Relaxed surfaces of GdNiSb2 (P4/nmm)

Miller indices refer to the conventional cell with roughly a = 4.4 Å, c = 9.5 Å. A slab's termination, or an adsorbate's site, needn't be the most stable one. Unless it was free, the lattice is the bulk crystal's, which may come from another functional.

A (001) slab with Ni2Sb4 beyond the crystal's formula (2 Gd, 4 Ni and 8 Sb atoms), relaxed in r2SCAN:
14
Lattice="4.3481 0 0 0 4.3481 0 0 0 29.5173" pbc="T T F"
Sb 1.087 1.087 8.226
Sb 3.261 3.261 8.375
Ni 3.261 1.087 9.854
Ni 1.087 3.261 9.854
Sb 1.087 1.087 11.402
Gd 3.261 3.261 12.286
Sb 3.261 1.087 14.76
Sb 1.087 3.261 14.76
Gd 1.087 1.087 17.234
Sb 3.261 3.261 18.116
Ni 3.261 1.087 19.664
Ni 1.087 3.261 19.664
Sb 1.087 1.087 21.144
Sb 3.261 3.261 21.292

A (001) slab with Sb2 beyond the crystal's formula (2 Gd, 2 Ni and 6 Sb atoms), relaxed in r2SCAN:
10
Lattice="4.3481 0 0 0 4.3481 0 0 0 24.937" pbc="T T F"
Sb 3.261 1.087 7.648
Sb 1.087 3.261 7.648
Gd 1.087 1.087 10.17
Sb 3.261 3.261 11.166
Ni 3.261 1.087 12.469
Ni 1.087 3.261 12.469
Sb 1.087 1.087 13.772
Gd 3.261 3.261 14.768
Sb 3.261 1.087 17.291
Sb 1.087 3.261 17.291

A (001) slab with Ni2Sb2 beyond the crystal's formula (6 Gd, 8 Ni and 14 Sb atoms), relaxed in r2SCAN:
28
Lattice="6.1492 0 0 0 6.1492 0 0 0 29.5173" pbc="T T F"
Gd 1.537 0 8.011
Sb 1.537 3.075 8.234
Sb 4.612 3.075 8.272
Sb 4.612 0 8.64
Ni 0.075 1.715 9.869
Ni 2.999 1.715 9.869
Ni 0.075 4.434 9.869
Ni 2.999 4.434 9.869
Sb 1.537 0 11.248
Sb 4.612 3.075 11.464
Gd 4.612 0 12.242
Gd 1.537 3.075 12.249
Sb 3.076 1.537 14.76
Sb 6.148 1.537 14.76
Sb 3.076 4.612 14.76
Sb 6.148 4.612 14.76
Gd 1.537 0 17.27
Gd 4.612 3.075 17.277
Sb 4.612 0 18.055
Sb 1.537 3.075 18.271
Ni 0.076 1.359 19.65
Ni 2.999 1.359 19.65
Ni 0.076 4.79 19.65
Ni 2.999 4.79 19.65
Sb 4.612 3.075 20.879
Sb 4.612 0 21.247
Sb 1.537 0 21.285
Gd 1.537 3.075 21.508

A (001) slab with GdNi beyond the crystal's formula (8 Gd, 8 Ni and 14 Sb atoms), relaxed in r2SCAN:
30
Lattice="4.3481 0 0 0 8.6963 0 0 0 34.494" pbc="T T F"
Sb 3.113 1.191 8.598
Gd 0.938 3.227 10.23
Gd 0.939 7.918 10.227
Sb 3.113 5.627 10.829
Sb 3.11 1.288 11.397
Ni 0.938 5.38 12.199
Ni 3.118 3.62 12.377
Ni 3.12 7.68 12.405
Ni 0.935 0.989 12.567
Sb 0.943 3.297 13.719
Sb 0.944 7.497 13.744
Gd 3.116 5.435 14.746
Gd 3.116 1.086 14.776
Sb 3.117 3.264 17.242
Sb 0.942 5.439 17.248
Sb 3.117 7.605 17.246
Sb 0.942 1.084 17.253
Gd 0.943 3.262 19.718
Gd 0.943 7.609 19.747
Sb 3.116 1.05 20.774
Sb 3.117 5.547 20.751
Ni 3.12 3.359 21.927
Ni 0.942 0.728 22.118
Ni 0.942 5.366 22.09
Ni 3.119 7.664 22.295
Sb 0.946 3.061 23.096
Sb 0.944 7.417 23.666
Gd 3.119 1.122 24.264
Gd 3.118 5.126 24.267
Sb 0.943 3.158 25.896

A (001) slab (6 Gd, 6 Ni and 12 Sb atoms), relaxed in r2SCAN:
24
Lattice="4.3481 0 0 0 8.6963 0 0 0 29.5173" pbc="T T F"
Gd 1.087 3.238 8.085
Sb 3.261 1.026 8.742
Sb 3.261 5.407 8.772
Ni 1.087 1.147 10.022
Ni 1.087 5.409 10.017
Ni 3.261 3.177 10.07
Sb 1.087 7.622 11.2
Sb 1.087 3.272 11.413
Gd 3.261 5.539 12.225
Gd 3.261 0.99 12.274
Sb 3.261 3.277 14.742
Sb 1.087 5.446 14.715
Sb 1.087 1.072 14.774
Sb 3.261 7.599 14.802
Gd 1.087 3.359 17.243
Gd 1.087 7.507 17.292
Sb 3.261 1.077 18.103
Sb 3.261 5.424 18.316
Ni 1.087 1.174 19.447
Ni 3.261 3.202 19.494
Ni 3.261 7.636 19.499
Sb 1.087 7.64 20.743
Sb 1.087 3.325 20.775
Gd 3.261 1.112 21.431

A (001) slab with Ni2 beyond the crystal's formula (6 Gd, 8 Ni and 12 Sb atoms), relaxed in r2SCAN:
26
Lattice="4.3481 0 0 0 8.6963 0 0 0 29.5173" pbc="T T F"
Gd 1.087 3.261 8.068
Sb 3.261 1.027 8.638
Sb 3.261 5.487 8.637
Ni 1.087 1.136 9.974
Ni 3.261 3.251 9.991
Ni 1.087 5.415 9.97
Ni 3.261 7.602 9.991
Sb 1.087 7.62 11.266
Sb 1.087 3.273 11.358
Gd 3.261 1.092 12.269
Gd 3.261 5.447 12.27
Sb 1.087 1.091 14.754
Sb 3.261 3.273 14.766
Sb 1.087 5.445 14.755
Sb 3.261 7.613 14.764
Gd 1.087 7.609 17.249
Gd 1.087 3.27 17.25
Sb 3.261 1.101 18.161
Sb 3.261 5.445 18.254
Ni 1.087 1.049 19.526
Ni 1.087 5.404 19.529
Ni 3.261 7.662 19.543
Ni 3.261 3.246 19.551
Sb 1.087 3.292 20.883
Sb 1.087 7.53 20.881
Gd 3.261 1.073 21.45

A (001) slab with Gd2 beyond the crystal's formula (8 Gd, 6 Ni and 12 Sb atoms), relaxed in r2SCAN:
26
Lattice="4.3481 0 0 0 8.6963 0 0 0 29.5173" pbc="T T F"
Gd 1.087 7.683 8.147
Gd 1.087 3.174 8.151
Sb 3.261 5.429 8.464
Sb 3.261 1.077 8.632
Ni 3.261 3.312 9.962
Ni 1.087 5.453 9.966
Ni 3.261 7.533 9.973
Sb 1.087 3.259 11.338
Sb 1.087 7.621 11.353
Gd 3.261 1.095 12.202
Gd 3.261 5.428 12.263
Sb 3.261 7.618 14.735
Sb 1.087 1.093 14.754
Sb 3.261 3.258 14.762
Sb 1.087 5.429 14.781
Gd 1.087 3.256 17.314
Gd 1.087 7.617 17.252
Sb 3.261 1.093 18.177
Sb 3.261 5.426 18.163
Ni 1.087 5.513 19.544
Ni 3.261 7.597 19.549
Ni 1.087 1.037 19.553
Sb 1.087 3.272 20.884
Sb 1.087 7.618 21.052
Gd 3.261 1.175 21.366
Gd 3.261 5.362 21.368
